Relaxed surfaces of CdThAs2O8 (I-4m2)

Miller indices refer to the conventional cell with roughly a = 7.1 Å, c = 6.5 Å. A slab's termination, or an adsorbate's site, needn't be the most stable one. Unless it was free, the lattice is the bulk crystal's, which may come from another functional.

A (100) slab (6 As, 3 Cd, 24 O and 3 Th atoms), relaxed in r2SCAN+rVV10:
36
Lattice="6.4262 0 0 0 7.1465 0 0 0 25.3668" pbc="T T F"
O 4.392 0 7.856
O 3.699 3.573 7.865
As 3.212 0 9.014
O 2.08 1.285 8.992
O 6.003 2.309 9.046
O 6.003 4.837 9.046
O 2.08 5.862 8.992
As 4.864 3.573 9.07
Cd 6.302 0 9.158
Th 1.712 3.573 9.175
O 3.804 3.573 10.424
O 4.108 0 10.47
O 0.458 0 11.392
O 1.107 3.573 11.385
As 1.557 0 12.683
Th 4.749 0 12.683
O 2.642 1.304 12.683
O 5.391 2.271 12.683
As 0.025 3.573 12.683
Cd 3.262 3.573 12.683
O 5.391 4.875 12.683
O 2.642 5.843 12.683
O 0.458 0 13.975
O 1.107 3.573 13.982
O 4.108 0 14.897
O 3.804 3.573 14.943
Cd 6.302 0 16.209
Th 1.712 3.573 16.191
O 6.003 2.309 16.32
As 4.864 3.573 16.296
O 6.003 4.837 16.32
As 3.212 0 16.352
O 2.08 1.285 16.375
O 2.08 5.862 16.375
O 4.392 0 17.51
O 3.699 3.573 17.501

A (100) slab (10 As, 5 Cd, 40 O and 5 Th atoms), relaxed in r2SCAN+rVV10 with the first 16 atoms held:
60
Lattice="6.4262 0 0 0 7.1465 0 0 0 32.5132" pbc="T T F"
O 0.508 0 13.974
O 1.068 3.573 13.984
O 4.281 0 14.956
O 3.721 3.573 14.966
Cd 0 0 16.257
As 3.213 0 16.257
O 2.145 1.3 16.257
O 5.918 2.283 16.257
Th 1.607 3.573 16.257
As 4.82 3.573 16.257
O 5.918 4.864 16.257
O 2.145 5.846 16.257
O 3.721 3.573 17.547
O 4.281 0 17.557
O 0.508 0 18.539
O 1.068 3.573 18.53
O 4.412 0 7.851
O 3.718 3.573 7.867
As 3.233 0 9.01
O 2.1 1.283 8.988
O 2.1 5.863 8.988
Cd 6.327 0 9.15
O 6.019 2.309 9.053
As 4.878 3.573 9.076
O 6.019 4.838 9.053
Th 1.73 3.573 9.177
O 3.812 3.573 10.425
O 4.131 0 10.466
O 0.512 0 11.391
O 1.118 3.573 11.385
As 1.606 0 12.689
Th 4.806 0 12.667
O 2.697 1.298 12.71
O 5.384 2.272 12.66
As 0.02 3.573 12.674
Cd 3.245 3.573 12.704
O 5.384 4.875 12.66
O 2.697 5.849 12.71
As 1.606 0 19.824
Th 4.806 0 19.846
O 2.697 1.298 19.803
As 0.02 3.573 19.839
Cd 3.245 3.573 19.809
O 2.697 5.849 19.803
O 5.384 2.272 19.853
O 5.384 4.875 19.853
O 0.512 0 21.122
O 1.118 3.573 21.128
O 4.131 0 22.047
O 3.812 3.573 22.089
Th 1.73 3.573 23.336
Cd 6.327 0 23.363
As 4.878 3.573 23.437
As 3.233 0 23.503
O 2.1 1.283 23.525
O 6.019 2.309 23.46
O 6.019 4.838 23.46
O 2.1 5.863 23.525
O 3.718 3.573 24.646
O 4.412 0 24.662
